Relaxed point defects in Fe5Co4 (I4/mmm)

Each is one defect in a periodic cell, named by the atoms that it adds and removes. Nearby atoms may have rearranged, and its site needn't be the most stable one. Unless it was free, the lattice is the bulk crystal's, which may come from another functional.

Cu in place of one Fe atom (Co32CuFe39, net moment 168.4 μB), relaxed in r2SCAN:
72
Lattice="8.5232 0 -5.6498 0 -8.5232 -5.6498 -8.5232 0 -5.6498" pbc="T T T"
Fe 0.003 -5.711 -14.126
Fe -4.259 -7.068 -12.719
Co -1.418 -7.103 -12.712
Co 1.423 -7.103 -12.71
Fe 4.259 -7.077 -12.71
Fe -1.447 -4.262 -12.711
Fe 1.446 -4.265 -12.713
Co -5.691 -5.704 -11.3
Co -2.842 -5.686 -11.3
Fe 0.003 -5.712 -11.3
Co 2.841 -5.679 -11.3
Fe -0.002 -2.816 -11.3
Co -7.118 -7.082 -9.869
Fe -4.259 -7.068 -9.88
Co -1.418 -7.103 -9.887
Co 1.423 -7.103 -9.89
Fe 4.259 -7.077 -9.889
Co 7.1 -7.104 -9.89
Fe -4.263 -4.263 -9.889
Fe -1.447 -4.262 -9.888
Fe 1.446 -4.265 -9.886
Fe 4.261 -4.26 -9.889
Co -1.423 -1.419 -9.89
Co 1.405 -1.442 -9.869
Co -5.679 -5.682 -8.472
Co -2.838 -5.683 -8.471
Fe 0.003 -5.711 -8.473
Co 2.844 -5.682 -8.478
Co 5.685 -5.683 -8.478
Co -5.679 -2.842 -8.478
Co -2.838 -2.841 -8.478
Fe 0.003 -2.812 -8.476
Co 2.844 -2.842 -8.472
Co 5.685 -2.841 -8.471
Fe -2.817 0 -8.473
Fe -0.002 0 -8.475
Fe 2.812 0 -8.49
Co -1.423 -7.104 -7.06
Co 1.405 -7.082 -7.081
Fe -4.263 -4.26 -7.061
Fe -1.447 -4.261 -7.061
Fe 1.446 -4.258 -7.063
Fe 4.261 -4.263 -7.061
Fe -4.259 -1.455 -7.069
Co -7.118 -1.442 -7.081
Co -1.418 -1.42 -7.062
Co 1.423 -1.42 -7.06
Fe 4.259 -1.446 -7.061
Co 7.1 -1.419 -7.06
Co -2.841 -5.683 -5.65
Fe -0.002 -5.707 -5.65
Co -5.691 -2.819 -5.65
Co -2.842 -2.837 -5.65
Fe 0.003 -2.811 -5.65
Co 2.841 -2.845 -5.65
Co 5.682 -2.84 -5.65
Fe -8.486 0 -5.65
Cu -5.691 0 -5.65
Fe -2.816 0 -5.65
Fe -0.001 0 -5.65
Fe 2.815 0 -5.65
Fe 5.714 0 -5.65
Fe -1.447 -4.261 -4.239
Fe 1.446 -4.258 -4.236
Fe -4.259 -1.455 -4.23
Co -1.418 -1.42 -4.238
Co 1.423 -1.42 -4.24
Fe 4.259 -1.446 -4.239
Fe 0.003 -2.812 -2.823
Fe -2.817 0 -2.827
Fe -0.002 0 -2.825
Fe 2.812 0 -2.809

Cu in place of one Co atom (Co31CuFe40, net moment 169.3 μB), relaxed in r2SCAN:
72
Lattice="8.5232 0 -5.6498 0 -8.5232 -5.6498 -8.5232 0 -5.6498" pbc="T T T"
Fe 0.003 -8.521 -14.121
Fe 2.822 -8.522 -14.121
Fe 0.003 -5.703 -14.121
Fe -4.242 -7.088 -12.725
Co -1.415 -7.1 -12.711
Co 1.425 -7.1 -12.704
Fe 4.265 -7.072 -12.71
Fe -1.443 -4.259 -12.71
Fe 1.453 -4.26 -12.71
Fe -8.52 -8.522 -11.298
Fe -5.707 -8.502 -11.298
Fe -2.808 -8.521 -11.298
Fe 0.004 -8.52 -11.298
Fe 5.714 -8.52 -11.298
Cu -5.703 -5.704 -11.299
Co -2.848 -5.681 -11.298
Fe 0.002 -5.706 -11.298
Co 2.844 -5.681 -11.298
Co -2.836 -2.837 -11.298
Fe 0.005 -2.811 -11.298
Co -7.119 -7.12 -9.86
Fe -4.242 -7.088 -9.871
Co -1.415 -7.1 -9.885
Co 1.425 -7.1 -9.893
Fe 4.265 -7.072 -9.887
Co 7.105 -7.098 -9.887
Fe -4.252 -4.254 -9.88
Fe -1.443 -4.259 -9.887
Fe 1.453 -4.26 -9.887
Fe 4.265 -4.26 -9.885
Co -1.418 -1.42 -9.887
Co 1.427 -1.42 -9.887
Fe 0.004 -8.521 -8.476
Fe 2.822 -8.522 -8.476
Co -5.682 -5.684 -8.49
Co -2.835 -5.68 -8.473
Fe 0.003 -5.703 -8.476
Co 2.841 -5.683 -8.457
Co 5.688 -5.68 -8.474
Co -5.679 -2.837 -8.473
Co -2.835 -2.837 -8.471
Fe 0.001 -2.806 -8.478
Co 2.844 -2.837 -8.474
Co 5.688 -2.837 -8.476
Fe -2.804 -0.001 -8.478
Co -1.418 -7.098 -7.06
Co 1.405 -7.12 -7.086
Fe -4.258 -4.26 -7.062
Fe -1.444 -4.26 -7.059
Fe 4.271 -4.253 -7.067
Fe 1.437 -4.244 -7.075
Co -7.096 -1.42 -7.06
Fe -4.259 -1.445 -7.059
Co -1.418 -1.419 -7.059
Co 1.425 -1.416 -7.062
Fe 4.265 -1.444 -7.06
Co 7.105 -1.42 -7.06
Co -2.835 -5.68 -5.649
Fe 0.022 -5.709 -5.649
Co -5.678 -2.836 -5.649
Co -2.838 -2.839 -5.649
Fe 0.004 -2.809 -5.649
Co 2.843 -2.849 -5.649
Fe 2.818 0 -5.649
Fe -1.444 -4.26 -4.238
Fe 1.437 -4.244 -4.222
Fe -4.259 -1.445 -4.238
Co -1.418 -1.419 -4.238
Co 1.425 -1.416 -4.236
Fe 4.265 -1.444 -4.237
Fe 0.001 -2.805 -2.82
Fe -2.804 -0.001 -2.82

In in place of one Fe atom (Co32Fe39In, net moment 167.3 μB), relaxed in r2SCAN:
72
Lattice="8.5232 0 -5.6498 0 -8.5232 -5.6498 -8.5232 0 -5.6498" pbc="T T T"
Fe -2.803 -8.521 -14.133
Fe -0.008 -8.521 -14.111
Fe 2.824 -8.521 -14.112
Fe -0.007 -5.695 -14.111
Fe -4.206 -7.017 -12.77
Co -1.413 -7.101 -12.708
Co 1.423 -7.098 -12.704
Fe 4.265 -7.073 -12.702
Fe -1.441 -4.261 -12.704
Fe 1.447 -4.262 -12.711
In -5.696 -8.521 -11.298
Fe -2.811 -8.521 -11.298
Fe 0.001 -8.521 -11.298
Fe 2.817 -8.521 -11.298
Fe 5.712 -8.521 -11.298
Fe 8.517 -8.521 -11.298
Co -5.674 -5.675 -11.298
Co -2.826 -5.671 -11.298
Fe 0.005 -5.707 -11.298
Co 2.844 -5.677 -11.298
Co -2.836 -2.839 -11.298
Fe -0.005 -2.823 -11.298
Co -1.413 -7.101 -9.889
Co 1.423 -7.098 -9.893
Fe 4.265 -7.073 -9.895
Co 7.101 -7.098 -9.887
Fe -4.255 -4.254 -9.888
Fe -1.441 -4.261 -9.892
Fe 1.447 -4.262 -9.885
Fe 4.268 -4.265 -9.888
Co -1.423 -1.421 -9.887
Co -7.162 -7.043 -9.825
Fe -4.206 -7.017 -9.827
Co 1.361 -1.477 -9.825
Fe -2.803 -8.521 -8.463
Fe -0.007 -8.521 -8.486
Fe 2.824 -8.521 -8.485
Co -5.677 -5.67 -8.461
Co -2.824 -5.667 -8.461
Fe -0.007 -5.695 -8.485
Co 2.846 -5.67 -8.486
Co 5.699 -5.667 -8.486
Co -2.824 -2.852 -8.486
Co 5.699 -2.852 -8.461
Co -5.677 -2.849 -8.486
Fe -0.007 -2.824 -8.462
Co 2.846 -2.849 -8.461
Co -1.422 -7.098 -7.06
Co 1.361 -7.043 -7.122
Fe -4.255 -4.265 -7.059
Fe -1.441 -4.258 -7.054
Fe 1.447 -4.257 -7.062
Fe 4.268 -4.255 -7.059
Co -7.162 -1.476 -7.122
Fe -4.206 -1.503 -7.12
Co -1.413 -1.418 -7.058
Co 1.423 -1.421 -7.054
Fe 4.265 -1.446 -7.053
Co 7.101 -1.421 -7.06
Co -2.836 -5.68 -5.649
Fe -0.005 -5.697 -5.649
Co -5.675 -2.845 -5.649
Co -2.827 -2.848 -5.649
Fe 0.005 -2.813 -5.649
Co 2.844 -2.842 -5.649
Fe -1.441 -4.258 -4.243
Fe 1.447 -4.257 -4.235
Fe -4.206 -1.503 -4.177
Co -1.413 -1.418 -4.239
Co 1.423 -1.421 -4.243
Fe 4.265 -1.446 -4.245
Fe -0.007 -2.824 -2.835

In in place of one Co atom (Co31Fe40In, net moment 168 μB), relaxed in r2SCAN:
72
Lattice="8.5232 0 -5.6498 0 -8.5232 -5.6498 -8.5232 0 -5.6498" pbc="T T T"
Fe -0.006 -5.705 -14.111
Fe -4.192 -7.145 -12.78
Co -1.411 -7.104 -12.71
Co 1.423 -7.102 -12.704
Fe 4.267 -7.075 -12.702
Fe -1.436 -4.259 -12.709
Fe 1.45 -4.258 -12.702
Fe 0.005 -8.519 -11.298
Fe 2.816 -8.522 -11.298
Fe 5.713 -8.52 -11.298
In -5.703 -5.705 -11.298
Co -2.835 -5.68 -11.298
Fe 0.002 -5.708 -11.298
Co 2.844 -5.681 -11.298
Co -2.827 -2.828 -11.298
Fe 0.005 -2.812 -11.298
Fe -0.009 -0.01 -11.298
Co -1.411 -7.104 -9.887
Co 1.423 -7.102 -9.893
Fe 4.267 -7.075 -9.895
Co 7.102 -7.102 -9.888
Fe -1.436 -4.259 -9.888
Fe 1.45 -4.258 -9.895
Fe 4.267 -4.258 -9.894
Co -1.419 -1.421 -9.891
Co 1.423 -1.422 -9.888
Co -7.167 -7.169 -9.823
Fe -4.192 -7.146 -9.817
Fe -4.198 -4.199 -9.826
Co -5.677 -5.679 -8.464
Co -2.824 -5.679 -8.461
Fe -0.006 -5.705 -8.486
Co 2.846 -5.678 -8.483
Co 5.7 -5.679 -8.485
Co -5.677 -2.825 -8.461
Co -2.824 -2.826 -8.462
Fe -0.009 -2.799 -8.486
Co 2.846 -2.825 -8.486
Co 5.699 -2.826 -8.485
Fe -2.798 -0.01 -8.486
Fe -0.009 -0.011 -8.46
Fe 2.82 -0.008 -8.461
Co 1.356 -7.168 -7.124
Co -1.421 -7.102 -7.059
Fe -4.256 -4.258 -7.052
Fe -1.447 -4.255 -7.058
Fe 1.38 -4.194 -7.13
Fe 4.325 -4.199 -7.121
Co -7.1 -1.422 -7.059
Fe -4.253 -1.448 -7.058
Co -1.417 -1.418 -7.054
Co 1.42 -1.412 -7.06
Fe 4.266 -1.438 -7.059
Co 7.104 -1.421 -7.056
Co -2.834 -5.679 -5.649
Fe -0.003 -5.698 -5.649
Co -5.677 -2.836 -5.649
Co -2.838 -2.839 -5.649
Fe -0.006 -2.798 -5.649
Co 2.844 -2.837 -5.649
Fe -5.697 -0.004 -5.649
Fe -2.797 -0.008 -5.649
Fe -1.447 -4.255 -4.239
Fe 1.379 -4.194 -4.167
Fe -4.253 -1.448 -4.239
Co -1.417 -1.418 -4.243
Co 1.42 -1.412 -4.237
Fe 4.266 -1.438 -4.238
Fe -0.009 -2.799 -2.811
Fe -2.798 -0.01 -2.811
Fe -0.009 -0.011 -2.837
Fe 2.82 -0.008 -2.836

Sb in place of one Fe atom (Co32Fe39Sb, net moment 167.6 μB), relaxed in r2SCAN:
72
Lattice="8.5232 0 -5.6498 0 -8.5232 -5.6498 -8.5232 0 -5.6498" pbc="T T T"
Fe -0.009 -5.698 -14.114
Fe -4.21 -7.023 -12.768
Co -1.417 -7.101 -12.709
Co 1.42 -7.1 -12.708
Fe 4.262 -7.074 -12.704
Fe -1.445 -4.263 -12.708
Fe 1.443 -4.263 -12.713
Co -2.829 -5.671 -11.3
Fe 0.001 -5.708 -11.3
Co 2.84 -5.681 -11.3
Co 2.851 -2.864 -11.3
Co -2.839 -2.841 -11.3
Fe -0.01 -2.828 -11.3
Co -1.417 -7.101 -9.89
Co 1.42 -7.1 -9.892
Fe 4.262 -7.074 -9.895
Co 7.098 -7.099 -9.888
Fe -4.257 -4.254 -9.888
Fe -1.445 -4.263 -9.891
Fe 1.443 -4.263 -9.886
Fe 4.266 -4.269 -9.888
Co -1.426 -1.424 -9.888
Co -7.162 -7.056 -9.836
Fe -4.21 -7.023 -9.831
Co 1.361 -1.468 -9.836
Co -5.681 -5.672 -8.464
Co -2.831 -5.672 -8.465
Fe -0.009 -5.698 -8.485
Co 2.842 -5.672 -8.486
Co 5.692 -5.672 -8.484
Co -5.681 -2.851 -8.486
Co -2.831 -2.852 -8.484
Co 2.842 -2.851 -8.464
Co 5.692 -2.852 -8.465
Fe -0.009 -2.825 -8.465
Fe -2.806 0 -8.485
Fe -0.014 0 -8.46
Fe 2.825 0 -8.457
Co -1.426 -7.099 -7.061
Co 1.361 -7.056 -7.114
Fe -4.257 -4.269 -7.061
Fe -1.445 -4.26 -7.058
Fe 1.443 -4.26 -7.063
Fe 4.266 -4.254 -7.061
Co -7.162 -1.468 -7.114
Fe -4.21 -1.5 -7.118
Co -1.417 -1.422 -7.06
Co 1.42 -1.423 -7.058
Fe 4.262 -1.449 -7.054
Co 7.098 -1.424 -7.061
Co -2.839 -5.682 -5.65
Fe -0.01 -5.695 -5.65
Co 2.851 -5.66 -5.65
Co -2.829 -2.852 -5.65
Fe 0.001 -2.816 -5.65
Co 2.84 -2.843 -5.65
Sb -5.699 0 -5.65
Fe -2.81 0 -5.65
Fe -0.002 0 -5.65
Fe 2.811 0 -5.65
Fe 5.705 0 -5.65
Fe 8.493 0 -5.65
Fe -1.445 -4.26 -4.241
Fe 1.443 -4.26 -4.236
Fe -4.21 -1.5 -4.181
Co -1.417 -1.422 -4.24
Co 1.42 -1.423 -4.242
Fe 4.262 -1.449 -4.245
Fe -0.009 -2.825 -2.835
Fe -2.806 0 -2.815
Fe -0.014 0 -2.84
Fe 2.825 0 -2.842

Sb in place of one Co atom (Co31Fe40Sb, net moment 167.9 μB), relaxed in r2SCAN:
72
Lattice="8.5232 0 -5.6498 0 -8.5232 -5.6498 -8.5232 0 -5.6498" pbc="T T T"
Fe -0.007 -5.705 -14.111
Fe -4.196 -7.145 -12.776
Co -1.411 -7.105 -12.709
Co 1.422 -7.102 -12.708
Fe 4.268 -7.075 -12.701
Fe -1.434 -4.258 -12.711
Fe 1.45 -4.257 -12.701
Fe 0.005 -8.519 -11.298
Fe 2.816 -8.522 -11.298
Fe 5.711 -8.52 -11.298
Sb -5.708 -5.71 -11.298
Co -2.825 -5.676 -11.298
Fe 0.003 -5.709 -11.298
Co 2.843 -5.682 -11.298
Co -2.825 -2.826 -11.298
Fe 0.005 -2.813 -11.298
Fe -0.014 -0.016 -11.298
Co -1.411 -7.105 -9.887
Co 1.423 -7.102 -9.889
Fe 4.268 -7.075 -9.896
Co 7.103 -7.103 -9.888
Fe -1.434 -4.258 -9.886
Fe 1.45 -4.257 -9.896
Fe 4.267 -4.258 -9.896
Co -1.419 -1.421 -9.888
Co 1.422 -1.422 -9.888
Co -7.165 -7.166 -9.832
Fe -4.196 -7.145 -9.821
Fe -4.195 -4.196 -9.824
Co -5.674 -5.675 -8.453
Co -2.824 -5.678 -8.463
Fe -0.007 -5.705 -8.485
Co 2.85 -5.675 -8.494
Co 5.699 -5.678 -8.484
Co -5.677 -2.825 -8.463
Co -2.826 -2.827 -8.463
Fe -0.003 -2.808 -8.48
Co 2.846 -2.825 -8.484
Co 5.697 -2.827 -8.484
Fe -2.806 -0.005 -8.48
Fe -0.01 -0.012 -8.461
Fe 2.819 -0.009 -8.462
Co 1.358 -7.167 -7.115
Co -1.421 -7.103 -7.06
Fe -4.256 -4.258 -7.051
Fe -1.449 -4.254 -7.059
Fe 1.381 -4.198 -7.125
Fe 4.328 -4.196 -7.122
Fe -4.253 -1.45 -7.059
Co -7.102 -1.422 -7.06
Co -1.417 -1.418 -7.056
Co 1.42 -1.412 -7.06
Fe 4.267 -1.435 -7.061
Co 7.104 -1.421 -7.059
Co -2.835 -5.678 -5.649
Fe -0.012 -5.694 -5.649
Co -5.677 -2.836 -5.649
Co -2.837 -2.839 -5.649
Fe -0.007 -2.797 -5.648
Co 2.849 -2.826 -5.648
Fe -5.692 -0.013 -5.649
Fe -2.796 -0.009 -5.648
Fe -1.449 -4.254 -4.239
Fe 1.38 -4.197 -4.172
Fe -4.253 -1.451 -4.239
Co -1.417 -1.418 -4.241
Co 1.42 -1.412 -4.238
Fe 4.267 -1.435 -4.236
Fe -0.003 -2.808 -2.817
Fe -2.806 -0.005 -2.817
Fe -0.01 -0.012 -2.836
Fe 2.82 -0.009 -2.836

As in place of one Fe atom (AsCo32Fe39, net moment 168.3 μB), relaxed in r2SCAN:
72
Lattice="8.5232 0 -5.6498 0 -8.5232 -5.6498 -8.5232 0 -5.6498" pbc="T T T"
Fe -2.81 -8.521 -14.124
Fe -0.002 -8.521 -14.118
Fe 2.826 -8.521 -14.119
Fe 0.006 -5.708 -14.125
Fe -4.243 -7.054 -12.729
Co -1.413 -7.1 -12.71
Co 1.425 -7.1 -12.711
Fe 4.264 -7.074 -12.709
Fe -1.442 -4.261 -12.712
Fe 1.448 -4.264 -12.714
As -5.711 -8.521 -11.298
Fe -2.805 -8.521 -11.298
Fe 0.004 -8.521 -11.298
Fe 2.816 -8.521 -11.298
Fe 5.708 -8.521 -11.298
Fe 8.508 -8.521 -11.298
Co -2.832 -5.676 -11.298
Fe 0.005 -5.707 -11.298
Co 2.845 -5.681 -11.298
Co 2.85 -2.86 -11.298
Co -2.835 -2.839 -11.298
Fe 0 -2.821 -11.298
Co -7.124 -7.086 -9.873
Fe -4.243 -7.055 -9.868
Co -1.414 -7.1 -9.886
Co 1.425 -7.1 -9.886
Fe 4.264 -7.074 -9.888
Co 7.102 -7.1 -9.886
Fe -4.254 -4.254 -9.885
Fe -1.442 -4.261 -9.885
Fe 1.448 -4.264 -9.883
Fe 4.269 -4.265 -9.885
Co -1.421 -1.419 -9.886
Co 1.4 -1.433 -9.873
Fe -2.81 -8.521 -8.473
Fe -0.002 -8.521 -8.479
Fe 2.826 -8.521 -8.477
Co -5.676 -5.678 -8.472
Co -2.837 -5.681 -8.474
Fe 0.006 -5.708 -8.471
Co 2.847 -5.678 -8.475
Co 5.687 -5.681 -8.472
Co -5.676 -2.841 -8.475
Co -2.837 -2.839 -8.472
Fe 0.006 -2.811 -8.476
Co 2.847 -2.842 -8.472
Co 5.687 -2.839 -8.475
Co -1.421 -7.1 -7.061
Co 1.4 -7.086 -7.074
Fe -4.254 -4.265 -7.062
Fe -1.442 -4.259 -7.062
Fe 1.448 -4.256 -7.064
Fe 4.269 -4.254 -7.062
Fe -4.243 -1.465 -7.078
Co -7.123 -1.433 -7.074
Co -1.414 -1.42 -7.061
Co 1.425 -1.419 -7.061
Fe 4.264 -1.446 -7.059
Co 7.102 -1.419 -7.061
Co -2.835 -5.681 -5.649
Fe 0 -5.699 -5.648
Co 2.85 -5.66 -5.649
Co -2.832 -2.843 -5.649
Fe 0.005 -2.812 -5.648
Co 2.845 -2.839 -5.648
Fe -1.442 -4.259 -4.235
Fe 1.448 -4.256 -4.233
Fe -4.243 -1.465 -4.219
Co -1.414 -1.42 -4.236
Co 1.425 -1.419 -4.236
Fe 4.264 -1.446 -4.238
Fe 0.006 -2.811 -2.821

As in place of one Co atom (AsCo31Fe40, net moment 168.8 μB), relaxed in r2SCAN:
72
Lattice="8.5232 0 -5.6498 0 -8.5232 -5.6498 -8.5232 0 -5.6498" pbc="T T T"
Fe -2.817 -8.519 -14.12
Fe -0.002 -5.705 -14.121
Fe -4.238 -7.103 -12.736
Co -1.415 -7.103 -12.712
Co 1.42 -7.103 -12.712
Fe 4.264 -7.075 -12.707
Fe -1.438 -4.258 -12.715
Fe 1.448 -4.259 -12.707
Fe 5.71 -8.522 -11.3
Co -2.825 -5.675 -11.3
Fe 0.001 -5.709 -11.3
Co 2.841 -5.682 -11.3
Fe 0.001 -2.813 -11.3
Co -7.14 -7.14 -9.862
Fe -4.238 -7.103 -9.864
Co -1.415 -7.103 -9.887
Co 1.42 -7.103 -9.887
Fe 4.264 -7.075 -9.892
Co 7.099 -7.102 -9.886
Fe -1.438 -4.258 -9.885
Fe 1.448 -4.259 -9.892
Fe 4.263 -4.26 -9.892
Fe -4.235 -4.235 -9.867
Co -1.423 -1.423 -9.884
Co 1.421 -1.424 -9.886
Fe -2.817 -8.519 -8.479
Co -5.678 -5.678 -8.462
Co -2.836 -5.68 -8.474
Fe -0.002 -5.705 -8.478
Co 2.845 -5.678 -8.487
Co 5.687 -5.68 -8.476
Co -5.68 -2.836 -8.474
Co -2.839 -2.839 -8.474
Fe 0.004 -2.817 -8.47
Co 2.843 -2.836 -8.476
Co 5.684 -2.839 -8.475
Fe -0.005 -0.005 -8.47
Fe 2.818 -0.002 -8.472
Co -1.424 -7.102 -7.063
Co 1.383 -7.14 -7.088
Fe -4.26 -4.26 -7.058
Fe -1.451 -4.259 -7.061
Fe 1.421 -4.238 -7.086
Fe 4.288 -4.235 -7.083
Fe -4.259 -1.451 -7.061
Co -7.102 -1.424 -7.063
Co -1.421 -1.421 -7.061
Co 1.42 -1.415 -7.063
Fe 4.265 -1.438 -7.065
Co 7.1 -1.423 -7.066
Co -2.838 -5.681 -5.65
Fe -0.005 -5.698 -5.65
As 2.782 -5.742 -5.65
Co -5.681 -2.838 -5.65
Co -2.84 -2.84 -5.65
Fe -0.001 -2.807 -5.65
Co 2.848 -2.825 -5.65
Co 5.689 -2.834 -5.65
Fe -5.698 -0.005 -5.65
Fe -2.807 -0.001 -5.65
Fe 0.001 0.001 -5.65
Fe 2.815 0.001 -5.65
Fe 8.51 -0.013 -5.65
Fe -1.451 -4.259 -4.239
Fe 1.421 -4.238 -4.214
Fe -4.259 -1.451 -4.239
Co -1.421 -1.421 -4.239
Co 1.42 -1.415 -4.237
Fe 4.265 -1.438 -4.235
Fe 0.004 -2.817 -2.83
Fe -0.005 -0.005 -2.829
Fe 2.818 -0.002 -2.828

Pd in place of one Fe atom (Co32Fe39Pd, net moment 169 μB), relaxed in r2SCAN:
72
Lattice="8.5232 0 -5.6498 0 -8.5232 -5.6498 -8.5232 0 -5.6498" pbc="T T T"
Fe -0.006 -5.703 -14.119
Fe -4.229 -7.037 -12.751
Co -1.418 -7.103 -12.71
Co 1.421 -7.103 -12.707
Fe 4.26 -7.077 -12.705
Fe -1.446 -4.264 -12.708
Fe 1.445 -4.262 -12.71
Co -5.687 -5.701 -11.3
Co -2.84 -5.683 -11.3
Fe 0.001 -5.711 -11.3
Co 2.838 -5.677 -11.3
Fe -0.009 -2.819 -11.3
Co -1.418 -7.103 -9.889
Co 1.421 -7.103 -9.892
Fe 4.26 -7.077 -9.895
Co 7.098 -7.101 -9.891
Fe -4.265 -4.261 -9.891
Fe -1.446 -4.264 -9.892
Fe 1.445 -4.262 -9.889
Fe 4.258 -4.263 -9.891
Co -1.425 -1.422 -9.891
Co -7.146 -7.062 -9.846
Fe -4.229 -7.037 -9.848
Co 1.377 -1.461 -9.846
Co -5.68 -5.679 -8.468
Co -2.833 -5.675 -8.465
Fe -0.006 -5.703 -8.48
Co 2.843 -5.679 -8.482
Co 5.691 -5.675 -8.485
Co -5.68 -2.844 -8.482
Co -2.833 -2.848 -8.485
Fe -0.006 -2.821 -8.469
Co 2.843 -2.844 -8.468
Co 5.691 -2.848 -8.465
Fe -2.814 0 -8.478
Fe -0.008 0 -8.472
Fe 2.81 0 -8.473
Co -1.425 -7.101 -7.058
Co 1.377 -7.062 -7.103
Fe -4.265 -4.263 -7.058
Fe -1.446 -4.26 -7.058
Fe 1.445 -4.261 -7.06
Fe 4.258 -4.261 -7.058
Co -7.146 -1.461 -7.103
Fe -4.229 -1.486 -7.101
Co -1.418 -1.42 -7.06
Co 1.421 -1.42 -7.057
Fe 4.26 -1.446 -7.055
Co 7.098 -1.422 -7.058
Co -2.843 -5.681 -5.65
Fe -0.009 -5.704 -5.65
Co -5.687 -2.823 -5.65
Co -2.84 -2.841 -5.65
Fe 0.001 -2.812 -5.65
Co 2.838 -2.846 -5.65
Co 5.68 -2.842 -5.65
Fe -8.488 0 -5.65
Pd -5.647 0 -5.65
Fe -2.805 0 -5.65
Fe -0.002 0 -5.65
Fe 2.815 0 -5.65
Fe 5.717 0 -5.65
Fe -1.446 -4.26 -4.242
Fe 1.445 -4.261 -4.239
Fe -4.229 -1.486 -4.198
Co -1.418 -1.42 -4.239
Co 1.421 -1.42 -4.242
Fe 4.26 -1.446 -4.245
Fe -0.006 -2.821 -2.83
Fe -2.814 0 -2.821
Fe -0.008 0 -2.828
Fe 2.81 0 -2.826

Pd in place of one Co atom (Co31Fe40Pd, net moment 169.9 μB), relaxed in r2SCAN:
72
Lattice="8.5232 0 -5.6498 0 -8.5232 -5.6498 -8.5232 0 -5.6498" pbc="T T T"
Fe -0.005 -5.708 -14.117
Fe -4.218 -7.121 -12.759
Co -1.419 -7.105 -12.711
Co 1.42 -7.103 -12.704
Fe 4.26 -7.074 -12.708
Fe -1.445 -4.264 -12.708
Fe 1.449 -4.263 -12.708
Fe -5.71 -8.51 -11.3
Fe 0.001 -8.522 -11.3
Co -2.848 -5.685 -11.3
Fe -0.003 -5.711 -11.3
Co 2.84 -5.683 -11.3
Fe 0 -2.814 -11.3
Co -1.419 -7.105 -9.888
Co 1.42 -7.103 -9.895
Fe 4.26 -7.074 -9.891
Co 7.102 -7.102 -9.89
Fe -1.445 -4.264 -9.891
Fe 1.449 -4.263 -9.891
Fe 4.26 -4.263 -9.893
Co -1.422 -1.422 -9.892
Co 1.421 -1.422 -9.89
Co -7.148 -7.148 -9.842
Fe -4.218 -7.121 -9.84
Fe -4.22 -4.22 -9.843
Co -5.682 -5.682 -8.483
Co -2.834 -5.683 -8.469
Fe -0.005 -5.708 -8.482
Co 2.841 -5.682 -8.467
Co 5.689 -5.683 -8.481
Co -5.683 -2.834 -8.469
Co -2.832 -2.832 -8.464
Fe -0.01 -2.804 -8.486
Co 2.84 -2.834 -8.481
Co 5.691 -2.832 -8.485
Fe -2.804 -0.01 -8.486
Fe -0.007 -0.007 -8.466
Fe 2.815 -0.005 -8.467
Co -1.422 -7.102 -7.059
Co 1.376 -7.148 -7.108
Fe -4.263 -4.263 -7.056
Fe -1.448 -4.261 -7.06
Fe 1.402 -4.218 -7.11
Fe 4.303 -4.22 -7.107
Co -7.102 -1.422 -7.059
Fe -4.261 -1.448 -7.06
Co -1.421 -1.421 -7.057
Co 1.418 -1.419 -7.061
Fe 4.259 -1.445 -7.058
Co 7.102 -1.422 -7.057
Co -2.837 -5.683 -5.65
Fe 0.013 -5.71 -5.65
Pd 2.852 -5.672 -5.65
Co -5.683 -2.837 -5.65
Co -2.841 -2.841 -5.65
Fe -0.004 -2.81 -5.65
Co 2.838 -2.848 -5.65
Co 5.686 -2.838 -5.65
Fe -2.81 -0.004 -5.65
Fe 2.812 -0.003 -5.65
Fe 5.71 0 -5.65
Fe 8.521 -0.003 -5.65
Fe -1.448 -4.261 -4.24
Fe 1.402 -4.218 -4.19
Fe -4.261 -1.448 -4.24
Co -1.421 -1.421 -4.242
Co 1.418 -1.419 -4.238
Fe 4.259 -1.445 -4.242
Fe -0.01 -2.804 -2.813
Fe -2.804 -0.01 -2.813
Fe -0.007 -0.007 -2.834
Fe 2.815 -0.005 -2.832
